Relaxed structures: P63/mmc ScTe(10-10) on P63/mmc Tb(10-10)

3 cells of ScTe(10-10) on 8 of Tb(10-10), with [1-210] along [1-21-6]; the film is strained by +1.5% and −4.9% in the plane and +1.8% along its normal. The learned potential PET-MAD placed the film on the substrate, for up to three pairs of terminations. DFT then relaxed up to 6 Å on each side of the interface, with the rest of the substrate held and the rest of the film rigid, and the same atoms of each slab alone.

The interface (48 Sc, 64 Tb and 48 Te atoms), relaxed in r2SCAN+rVV10:
160
Lattice="3.6361 11.2644 0 -14.5445 0 0 0 0 40.32" pbc="T T F"
Tb -12.741 4.223 6.91
Tb -9.105 4.223 6.91
Tb -5.469 4.223 6.91
Tb -1.833 4.223 6.91
Tb -9.105 9.855 6.91
Tb -5.469 9.855 6.91
Tb -1.833 9.855 6.91
Tb 1.803 9.855 6.91
Tb -10.924 1.403 7.997
Tb -7.287 1.403 7.997
Tb -3.651 1.403 7.997
Tb -0.015 1.403 7.997
Tb -10.924 7.035 7.997
Tb -7.287 7.035 7.997
Tb -3.651 7.035 7.997
Tb -0.015 7.035 7.997
Tb -10.916 4.223 9.969
Tb -7.28 4.223 9.969
Tb -3.643 4.223 9.969
Tb -0.007 4.223 9.969
Tb -10.916 9.855 9.969
Tb -7.28 9.855 9.969
Tb -3.643 9.855 9.969
Tb -0.007 9.855 9.969
Tb -12.729 1.405 11.043
Tb -9.093 1.405 11.043
Tb -5.457 1.405 11.043
Tb -1.821 1.405 11.043
Tb -9.093 7.037 11.043
Tb -5.457 7.037 11.043
Tb -1.821 7.037 11.043
Tb 1.815 7.037 11.043
Tb -1.825 4.223 13.136
Tb -2.128 9.849 13.134
Tb 2.112 9.861 13.136
Tb -5.423 4.006 13.239
Tb -9.097 4.223 13.188
Tb -12.772 4.439 13.238
Tb -9.013 9.857 13.191
Tb -5.549 9.853 13.193
Tb -3.789 1.012 13.69
Tb 0.14 7.433 13.691
Tb 0.246 1.414 14.058
Tb -3.893 7.034 14.052
Tb -7.547 1.381 14.4
Tb -10.647 7.062 14.405
Tb -10.941 1.693 14.51
Tb -7.25 6.756 14.506
Tb -7.283 9.857 15.864
Tb -2.215 2.271 16.022
Tb -1.442 6.179 16.021
Tb -0.013 9.858 15.974
Tb -3.379 9.371 16.368
Tb -11.193 10.342 16.371
Tb 0.831 3.75 16.498
Tb -4.489 4.707 16.5
Tb -5.464 1.349 16.725
Tb 1.808 7.104 16.727
Tb -7.501 4.032 17.409
Tb -10.703 4.42 17.421
Tb -12.269 0.901 17.652
Tb -5.943 7.552 17.657
Tb -8.85 0.473 17.822
Tb -9.355 7.977 17.825
Te -2.905 0.406 18.309
Te -1.831 4.226 18.319
Te -0.758 8.047 18.309
Sc -0.619 1.82 19.429
Sc -4.149 2.815 19.421
Sc 0.485 5.639 19.422
Sc -3.045 6.633 19.428
Sc 1.721 9.232 19.433
Sc -1.75 10.486 19.431
Te -6.817 1.677 19.779
Te -12.606 3.173 19.755
Te -5.602 5.28 19.754
Te -11.391 6.776 19.781
Te -4.365 9.188 19.758
Te -10.208 10.53 19.757
Sc -12.107 0.94 21.474
Sc -6.109 7.515 21.47
Sc -8.521 0.027 21.566
Te -2.404 2.341 21.597
Sc -7.331 3.773 21.576
Sc -10.886 4.683 21.584
Te -1.264 6.113 21.597
Sc -9.682 8.427 21.561
Te -0.017 9.859 21.592
Sc 0.165 3.675 22.228
Sc -3.832 4.78 22.23
Sc 1.353 7.403 22.248
Sc -2.624 8.567 22.23
Sc 2.595 11.151 22.225
Sc -5.019 1.051 22.252
Te -9.718 2.346 22.712
Te -8.495 6.108 22.712
Te -7.288 9.861 22.684
Te -13.674 1.423 23.826
Te -4.543 7.033 23.824
Te -11.265 8.931 23.849
Te -5.74 3.278 23.854
Te -12.479 5.179 23.858
Te -3.312 10.788 23.853
Te -3.049 0.472 24.97
Te -1.837 4.227 24.97
Te -0.625 7.982 24.97
Sc -7.986 1.856 25.098
Sc -11.439 2.844 25.097
Sc -6.774 5.611 25.098
Sc -10.227 6.599 25.097
Sc -5.562 9.366 25.098
Sc -9.015 10.354 25.097
Sc -0.715 1.857 26.214
Sc -4.169 2.844 26.212
Sc 0.497 5.612 26.214
Sc -2.957 6.599 26.212
Sc 1.709 9.367 26.214
Sc -1.745 10.354 26.212
Te -10.319 0.475 26.344
Te -9.107 4.229 26.344
Te -7.895 7.984 26.344
Te -6.415 1.434 27.384
Te -13.016 3.268 27.382
Te -5.202 5.189 27.384
Te -11.804 7.022 27.382
Te -3.99 8.944 27.384
Te -10.592 10.777 27.382
Te -2.446 2.354 28.681
Te -1.234 6.109 28.681
Te -0.022 9.864 28.681
Sc -12.231 0.997 28.859
Sc -7.192 3.7 28.868
Sc -11.019 4.752 28.859
Sc -5.98 7.455 28.868
Sc -9.807 8.507 28.859
Sc -4.768 11.21 28.868
Sc -4.922 1 29.662
Te -9.715 2.349 29.707
Sc 0.03 3.711 29.653
Sc -3.71 4.754 29.662
Te -8.503 6.104 29.707
Sc 1.242 7.465 29.653
Sc -2.498 8.509 29.662
Te -7.291 9.859 29.707
Sc 2.454 11.22 29.653
Te -13.893 1.499 31.328
Te -5.539 3.21 31.34
Te -12.681 5.253 31.328
Te -4.327 6.965 31.34
Te -11.469 9.008 31.328
Te -3.115 10.719 31.34
Sc -8.118 1.906 31.957
Sc -11.318 2.805 31.953
Sc -6.906 5.661 31.957
Sc -10.106 6.56 31.953
Sc -5.694 9.416 31.957
Sc -8.894 10.315 31.953
Te -10.325 0.479 33.38
Te -9.113 4.234 33.38
Te -7.901 7.989 33.38

The strained slab of P63/mmc ScTe(10-10) alone (48 Sc and 48 Te atoms), relaxed in r2SCAN+rVV10:
96
Lattice="3.6361 11.2644 0 -14.5445 0 0 0 0 28.8" pbc="T T F"
Te -3.057 0.475 6.682
Te -1.844 4.231 6.682
Te -0.633 7.985 6.682
Sc -0.847 1.895 8.071
Sc -4.053 2.81 8.072
Sc 0.366 5.651 8.071
Sc -2.842 6.565 8.073
Sc 1.578 9.404 8.072
Sc -1.629 10.32 8.073
Te -6.637 1.507 8.673
Te -12.807 3.198 8.67
Te -5.426 5.262 8.673
Te -11.593 6.952 8.669
Te -4.213 9.017 8.672
Te -10.382 10.707 8.669
Te -2.449 2.351 10.324
Te -1.237 6.106 10.324
Te -0.025 9.861 10.324
Sc -12.231 0.996 10.357
Sc -7.215 3.709 10.359
Sc -11.018 4.751 10.358
Sc -6.002 7.464 10.359
Sc -9.807 8.506 10.357
Sc -4.79 11.219 10.359
Sc -4.954 1.013 11.162
Sc 0.057 3.688 11.159
Sc -3.741 4.769 11.161
Sc 1.27 7.443 11.157
Sc -2.531 8.523 11.161
Sc 2.482 11.198 11.157
Te -9.722 2.353 11.382
Te -8.51 6.108 11.382
Te -7.298 9.862 11.382
Te -13.712 1.429 12.649
Te -5.732 3.274 12.648
Te -12.5 5.184 12.648
Te -4.521 7.029 12.648
Te -11.287 8.938 12.649
Te -3.308 10.784 12.648
Te -3.056 0.473 13.721
Te -1.844 4.228 13.721
Te -0.632 7.983 13.721
Sc -7.994 1.857 13.849
Sc -11.446 2.845 13.848
Sc -6.782 5.612 13.849
Sc -10.235 6.6 13.848
Sc -5.57 9.367 13.849
Sc -9.022 10.354 13.848
Sc -0.723 1.858 14.965
Sc -4.176 2.845 14.963
Sc 0.489 5.612 14.965
Sc -2.964 6.6 14.963
Sc 1.701 9.367 14.965
Sc -1.752 10.355 14.963
Te -10.327 0.475 15.096
Te -9.115 4.23 15.096
Te -7.903 7.985 15.096
Te -6.422 1.435 16.135
Te -13.024 3.268 16.133
Te -5.21 5.19 16.135
Te -11.811 7.023 16.133
Te -3.998 8.944 16.135
Te -10.6 10.778 16.133
Te -2.454 2.355 17.432
Te -1.241 6.11 17.432
Te -0.029 9.864 17.432
Sc -12.239 0.998 17.61
Sc -7.199 3.701 17.619
Sc -11.027 4.752 17.61
Sc -5.987 7.456 17.619
Sc -9.815 8.507 17.61
Sc -4.775 11.211 17.619
Sc -4.93 1 18.413
Sc 0.023 3.711 18.404
Sc -3.718 4.755 18.413
Sc 1.235 7.466 18.404
Sc -2.506 8.51 18.413
Sc 2.447 11.221 18.404
Te -9.722 2.35 18.458
Te -8.51 6.105 18.458
Te -7.298 9.86 18.458
Te -13.9 1.499 20.079
Te -5.547 3.21 20.092
Te -12.688 5.254 20.079
Te -4.335 6.965 20.092
Te -11.476 9.009 20.079
Te -3.123 10.72 20.092
Sc -8.126 1.907 20.708
Sc -11.325 2.806 20.704
Sc -6.914 5.662 20.708
Sc -10.113 6.56 20.704
Sc -5.701 9.416 20.708
Sc -8.901 10.315 20.704
Te -10.333 0.48 22.131
Te -9.121 4.235 22.131
Te -7.909 7.99 22.131
